Relaxed structures from a DFT study of these cases:
- Rh (Fm-3m)
- pseudomorphic Rh on Ir(100)

They can include metastable forms and reference structures, such as a clean host or a free molecule. Learned potentials proposed many of the starting structures, and made any amorphous part.

Whole layers (Ir9Rh), relaxed in r2SCAN+rVV10 with the first 2 atoms held:
10
Lattice="2.7111 0 0 0 2.7111 0 0 0 37.3" pbc="T T F"
Ir 0 0 2
Ir 1.355 1.355 3.917
Ir 0 0 5.826
Ir 1.355 1.355 7.755
Ir 0 0 9.669
Ir 1.355 1.355 11.58
Ir 0 0 13.494
Ir 1.355 1.355 15.426
Ir 0 0 17.335
Rh 1.355 1.355 19.141

Whole layers (Ir9Rh), relaxed in PBEsol with the first 2 atoms held:
10
Lattice="2.7085 0 0 0 2.7085 0 0 0 37.2649" pbc="T T F"
Ir 0 0 1.998
Ir 1.354 1.354 3.913
Ir 0 0 5.82
Ir 1.354 1.354 7.747
Ir 0 0 9.659
Ir 1.354 1.354 11.568
Ir 0 0 13.48
Ir 1.354 1.354 15.408
Ir 0 0 17.316
Rh 1.354 1.354 19.113

Whole layers (Ir9Rh), relaxed in rev-vdW-DF2 with the first 2 atoms held:
10
Lattice="2.7288 0 0 0 2.7288 0 0 0 37.5443" pbc="T T F"
Ir 0 0 2.013
Ir 1.364 1.364 3.943
Ir 0 0 5.864
Ir 1.364 1.364 7.806
Ir 0 0 9.733
Ir 1.364 1.364 11.656
Ir 0 0 13.584
Ir 1.364 1.364 15.527
Ir 0 0 17.448
Rh 1.364 1.364 19.266

Whole layers (Ir9Rh), relaxed in RPBE with the first 2 atoms held:
10
Lattice="2.7481 0 0 0 2.7481 0 0 0 37.8099" pbc="T T F"
Ir 0 0 2.027
Ir 1.374 1.374 3.97
Ir 0 0 5.904
Ir 1.374 1.374 7.86
Ir 0 0 9.8
Ir 1.374 1.374 11.737
Ir 0 0 13.677
Ir 1.374 1.374 15.635
Ir 0 0 17.568
Rh 1.374 1.374 19.403

Whole layers (Ir9Rh2), relaxed in r2SCAN+rVV10 with the first 2 atoms held:
11
Lattice="2.7111 0 0 0 2.7111 0 0 0 37.3" pbc="T T F"
Ir 0 0 2
Ir 1.355 1.355 3.917
Ir 0 0 5.828
Ir 1.355 1.355 7.757
Ir 0 0 9.67
Ir 1.356 1.356 11.585
Ir 0 0 13.501
Ir 1.356 1.356 15.418
Ir 0 0 17.328
Rh 1.356 1.356 19.228
Rh 0 0 21.037

Whole layers (Ir9Rh2), relaxed in PBEsol with the first 2 atoms held:
11
Lattice="2.7085 0 0 0 2.7085 0 0 0 37.2649" pbc="T T F"
Ir 0 0 1.998
Ir 1.354 1.354 3.913
Ir 0 0 5.821
Ir 1.354 1.354 7.748
Ir 0 0 9.659
Ir 1.354 1.354 11.572
Ir 0 0 13.485
Ir 1.354 1.354 15.402
Ir 0 0 17.309
Rh 1.354 1.354 19.205
Rh 0 0 21.003

Whole layers (Ir9Rh2), relaxed in rev-vdW-DF2 with the first 2 atoms held:
11
Lattice="2.7288 0 0 0 2.7288 0 0 0 37.5443" pbc="T T F"
Ir 0 0 2.013
Ir 1.364 1.364 3.943
Ir 0 0 5.865
Ir 1.364 1.364 7.806
Ir 0 0 9.731
Ir 1.364 1.364 11.659
Ir 0 0 13.587
Ir 1.364 1.364 15.517
Ir 0 0 17.439
Rh 1.364 1.364 19.349
Rh 0 0 21.17

Whole layers (Ir9Rh2), relaxed in RPBE with the first 2 atoms held:
11
Lattice="2.7481 0 0 0 2.7481 0 0 0 37.8099" pbc="T T F"
Ir 0 0 2.027
Ir 1.374 1.374 3.97
Ir 0 0 5.904
Ir 1.374 1.374 7.859
Ir 0 0 9.797
Ir 1.374 1.374 11.737
Ir 0 0 13.677
Ir 1.374 1.374 15.621
Ir 0 0 17.555
Rh 1.374 1.374 19.483
Rh 0 0 21.331

Whole layers (Ir9Rh3), relaxed in r2SCAN+rVV10 with the first 2 atoms held:
12
Lattice="2.7111 0 0 0 2.7111 0 0 0 37.3" pbc="T T F"
Ir 0 0 2
Ir 1.355 1.355 3.917
Ir 0 0 5.829
Ir 1.355 1.355 7.759
Ir 2.71 2.71 9.671
Ir 1.355 1.355 11.583
Ir 2.71 2.71 13.505
Ir 1.354 1.354 15.425
Ir 2.709 2.709 17.319
Rh 1.353 1.353 19.223
Rh 2.708 2.708 21.126
Rh 1.352 1.352 22.913

Whole layers (Ir9Rh3), relaxed in PBEsol with the first 2 atoms held:
12
Lattice="2.7085 0 0 0 2.7085 0 0 0 37.2649" pbc="T T F"
Ir 0 0 1.998
Ir 1.354 1.354 3.913
Ir 0.001 0.001 5.821
Ir 1.356 1.356 7.748
Ir 0.002 0.002 9.658
Ir 1.357 1.357 11.568
Ir 0.004 0.004 13.486
Ir 1.359 1.359 15.404
Ir 0.005 0.005 17.297
Rh 1.36 1.36 19.194
Rh 0.006 0.006 21.093
Rh 1.361 1.361 22.869

Whole layers (Ir9Rh3), relaxed in rev-vdW-DF2 with the first 2 atoms held:
12
Lattice="2.7288 0 0 0 2.7288 0 0 0 37.5443" pbc="T T F"
Ir 0 0 2.013
Ir 1.364 1.364 3.943
Ir 0 0 5.865
Ir 1.365 1.365 7.807
Ir 0.001 0.001 9.731
Ir 1.366 1.366 11.656
Ir 0.002 0.002 13.59
Ir 1.366 1.366 15.522
Ir 0.002 0.002 17.43
Rh 1.367 1.367 19.344
Rh 0.003 0.003 21.256
Rh 1.368 1.368 23.055

Whole layers (Ir9Rh3), relaxed in RPBE with the first 2 atoms held:
12
Lattice="2.7481 0 0 0 2.7481 0 0 0 37.8099" pbc="T T F"
Ir 0 0 2.027
Ir 1.374 1.374 3.97
Ir 0 0 5.905
Ir 1.374 1.374 7.862
Ir 2.748 2.748 9.799
Ir 1.373 1.373 11.738
Ir 2.747 2.747 13.685
Ir 1.373 1.373 15.632
Ir 2.747 2.747 17.551
Rh 1.372 1.372 19.485
Rh 2.746 2.746 21.428
Rh 1.372 1.372 23.252

Whole layers (Ir9Rh), relaxed in r2SCAN+rVV10 with the first 2 atoms held:
10
Lattice="2.7111 0 0 0 2.7111 0 0 0 37.3" pbc="T T F"
Ir 0 0 2
Ir 1.355 1.355 3.917
Ir 0 0 5.827
Ir 1.355 1.355 7.756
Ir 0 0 9.669
Ir 1.355 1.355 11.582
Ir 0 0 13.502
Ir 1.355 1.355 15.404
Rh 0 0 17.332
Ir 1.355 1.355 19.14

Whole layers (Ir9Rh), relaxed in PBEsol with the first 2 atoms held:
10
Lattice="2.7085 0 0 0 2.7085 0 0 0 37.2649" pbc="T T F"
Ir 0 0 1.998
Ir 1.354 1.354 3.913
Ir 0 0 5.82
Ir 1.354 1.354 7.748
Ir 0 0 9.66
Ir 1.354 1.354 11.57
Ir 0 0 13.489
Ir 1.354 1.354 15.389
Rh 0 0 17.312
Ir 1.354 1.354 19.115

Whole layers (Ir9Rh), relaxed in rev-vdW-DF2 with the first 2 atoms held:
10
Lattice="2.7288 0 0 0 2.7288 0 0 0 37.5443" pbc="T T F"
Ir 0 0 2.013
Ir 1.364 1.364 3.943
Ir 0 0 5.864
Ir 1.364 1.364 7.805
Ir 0 0 9.732
Ir 1.364 1.364 11.656
Ir 0 0 13.589
Ir 1.364 1.364 15.504
Rh 0 0 17.44
Ir 1.364 1.364 19.263

Whole layers (Ir9Rh), relaxed in RPBE with the first 2 atoms held:
10
Lattice="2.7481 0 0 0 2.7481 0 0 0 37.8099" pbc="T T F"
Ir 0 0 2.027
Ir 1.374 1.374 3.97
Ir 0 0 5.904
Ir 1.374 1.374 7.86
Ir 0 0 9.799
Ir 1.374 1.374 11.736
Ir 0 0 13.684
Ir 1.374 1.374 15.61
Rh 0 0 17.57
Ir 1.374 1.374 19.408
